Relaxed structures: P63/mmc Nd(0001) on P63/mmc La(0001)

1 cell of Nd(0001) on 1 of La(0001), with [1-210] along [11-20]; the film is strained by +1.6% and +1.6% in the plane and −2.1% along its normal. The learned potential PET-MAD placed the film on the substrate, for up to three pairs of terminations. DFT then relaxed up to 6 Å on each side of the interface, with the rest of the substrate held and the rest of the film rigid, and the same atoms of each slab alone.

The interface (La4Nd4), relaxed in r2SCAN+rVV10:
8
Lattice="3.7503 0 0 -1.8751 3.2478 0 0 0 33.6" pbc="T T F"
La 0.004 2.159 6.734
La -1.863 3.236 9.503
La 1.678 1.196 12.505
La 3.477 0.258 15.496
Nd 1.569 1.398 18.577
Nd 3.459 0.323 21.494
Nd 1.526 1.408 24.482
Nd -0.357 2.488 27.248

The slab of P63/mmc La(0001) alone (La4), relaxed in r2SCAN+rVV10:
4
Lattice="3.7503 0 0 -1.8751 3.2478 0 0 0 22.4" pbc="T T F"
La 0.004 2.159 6.894
La -1.863 3.236 9.663
La 1.861 1.087 12.745
La -1.845 3.22 15.563

The strained slab of P63/mmc Nd(0001) alone (Nd4), relaxed in r2SCAN+rVV10:
4
Lattice="3.7503 0 0 -1.8751 3.2478 0 0 0 22.4" pbc="T T F"
Nd 1.045 1.476 6.869
Nd 2.96 0.371 9.682
Nd 1.101 1.454 12.752
Nd -0.782 2.534 15.518
